Relaxed point defects in BaInIO6 (P312)

Each is one defect in a periodic cell, named by the atoms that it adds and removes. Nearby atoms may have rearranged, and its site needn't be the most stable one. Unless it was free, the lattice is the bulk crystal's, which may come from another functional.

O in place of one I atom (Ba8I7In8O49, charge -1), loosely relaxed in r2SCAN:
72
Lattice="-5.441 -9.4242 0 -10.8821 0 0 0 0 -11.3582" pbc="T T T"
Ba -8.319 -4.533 -11.281
Ba -10.495 -0.101 -11.263
Ba -5.738 -0.059 -11.262
O -8.055 -0.262 -10.33
O -4.264 -7.215 -9.918
O -7.464 -9.199 -9.573
O -4.815 -4.48 -9.622
O -6.947 -3 -9.586
O -10.016 -2.158 -9.642
O -4.481 -1.87 -9.633
O -7.567 -6.514 -9.528
O -12.955 -6.445 -9.544
O -9.867 -7.915 -9.445
O -10.287 -4.814 -9.417
O -12.423 -3.237 -9.446
O -14.043 -7.243 -8.956
In -5.664 -6.161 -8.597
In -8.097 -1.324 -8.617
I -8.267 -7.911 -8.451
I -5.419 -3.079 -8.519
In -2.624 -1.622 -8.533
I -10.82 -3.299 -8.415
In -11.168 -6.553 -8.287
O -14.551 -6.544 -7.774
O -6.239 -1.785 -7.477
O -6.671 -7.648 -7.42
O -6.088 -4.466 -7.381
O -9.252 -2.989 -7.401
O -3.878 -3.02 -7.42
O -11.67 -1.927 -7.398
O -8.701 -9.364 -7.345
O -9.232 -6.791 -7.258
O -13.473 -9.02 -7.182
O -12.23 -8.216 -7.246
O -11.46 -4.635 -7.188
Ba -16.155 -9.345 -5.759
Ba -8.202 -4.786 -5.702
Ba -2.801 -4.726 -5.67
Ba -5.32 -0.059 -5.634
O -15.046 -7.556 -4.071
O -12.904 -9.181 -4.016
O -12.611 -6.512 -3.97
O -6.999 -3.02 -3.973
O -7.458 -9.268 -3.933
O -9.625 -7.679 -3.925
O -7.213 -6.616 -3.93
O -10.169 -4.475 -3.884
O -4.81 -4.539 -3.912
O -12.457 -3.082 -3.864
O -4.559 -1.922 -3.935
O -10.085 -1.818 -3.947
I -13.545 -7.776 -2.935
In -8.171 -1.507 -2.938
I -8.104 -7.865 -2.819
In -10.791 -6.26 -2.8
In -5.423 -6.288 -2.792
I -10.891 -3.107 -2.814
I -5.484 -3.145 -2.844
In -2.741 -1.557 -2.806
O -14.319 -9.151 -1.934
O -8.862 -9.219 -1.762
O -12.043 -7.721 -1.799
O -14.398 -6.51 -1.819
O -9.348 -2.885 -1.752
O -6.36 -1.852 -1.802
O -6.551 -7.802 -1.745
O -8.922 -6.543 -1.734
O -11.448 -4.518 -1.674
O -6.156 -4.519 -1.739
O -3.967 -3.003 -1.728
O -11.787 -1.876 -1.704
Ba -2.775 -4.604 -0.027

O in place of one I atom (Ba8I7In8O49, charge -2, atomic moments summing to 0.9 μB), loosely relaxed in r2SCAN:
72
Lattice="-5.441 -9.4242 0 -10.8821 0 0 0 0 -11.3582" pbc="T T T"
Ba -15.93 -9.282 -11.201
Ba -11.293 -9.233 -11.22
Ba -13.597 -5.011 -11.204
O -11.843 -6.676 -10.518
O -8.144 -0.491 -10.453
O -9.564 -8.029 -9.558
O -14.9 -7.182 -9.559
O -7.295 -6.645 -9.548
O -4.812 -4.448 -9.509
O -10.005 -4.293 -9.539
O -7.047 -3.101 -9.545
O -4.638 -1.798 -9.546
O -7.25 -9.32 -9.38
O -12.492 -3.258 -9.399
O -10.417 -1.654 -9.237
In -10.766 -6.267 -8.927
In -8.253 -1.427 -8.692
O -13.88 -6.794 -8.615
I -5.536 -3.065 -8.465
In -2.743 -1.644 -8.501
I -8.111 -7.947 -8.425
In -5.539 -6.167 -8.399
I -10.919 -3.182 -8.335
O -9.145 -6.667 -7.476
O -6.432 -1.778 -7.46
O -14.568 -6.469 -7.387
O -11.357 -4.793 -7.412
O -8.703 -9.319 -7.279
O -12.775 -8.557 -7.319
O -6.65 -7.635 -7.261
O -6.198 -4.441 -7.327
O -9.396 -2.872 -7.279
O -4.038 -2.92 -7.318
O -13.931 -9.294 -7.15
O -12.006 -2.229 -7.098
Ba -8.284 -4.74 -5.702
Ba -2.63 -4.54 -5.724
Ba -10.847 -0.104 -5.736
Ba -5.389 -0.073 -5.67
O -13.017 -9.276 -4.133
O -15.162 -7.66 -4.124
O -12.707 -6.578 -4.088
O -9.669 -7.697 -3.954
O -7.29 -6.558 -3.955
O -6.916 -3.009 -3.975
O -7.451 -9.227 -3.876
O -10.3 -4.518 -3.938
O -4.718 -4.498 -3.949
O -10.002 -1.897 -3.929
O -4.492 -1.846 -3.905
O -12.434 -2.943 -3.848
I -13.626 -7.86 -3.05
In -5.433 -6.261 -2.913
In -8.128 -1.58 -2.875
I -8.151 -7.817 -2.828
In -10.908 -6.279 -2.828
I -10.886 -3.122 -2.795
I -5.389 -3.123 -2.845
In -2.693 -1.514 -2.681
O -14.35 -9.218 -1.982
O -12.09 -7.84 -1.984
O -14.442 -6.599 -1.9
O -9.026 -6.51 -1.784
O -6.086 -4.522 -1.784
O -9.302 -3.062 -1.773
O -6.286 -1.85 -1.785
O -8.864 -9.162 -1.725
O -6.612 -7.661 -1.738
O -11.56 -4.515 -1.722
O -3.88 -3.045 -1.721
O -11.665 -1.823 -1.67
Ba -8.09 -4.698 -0.013
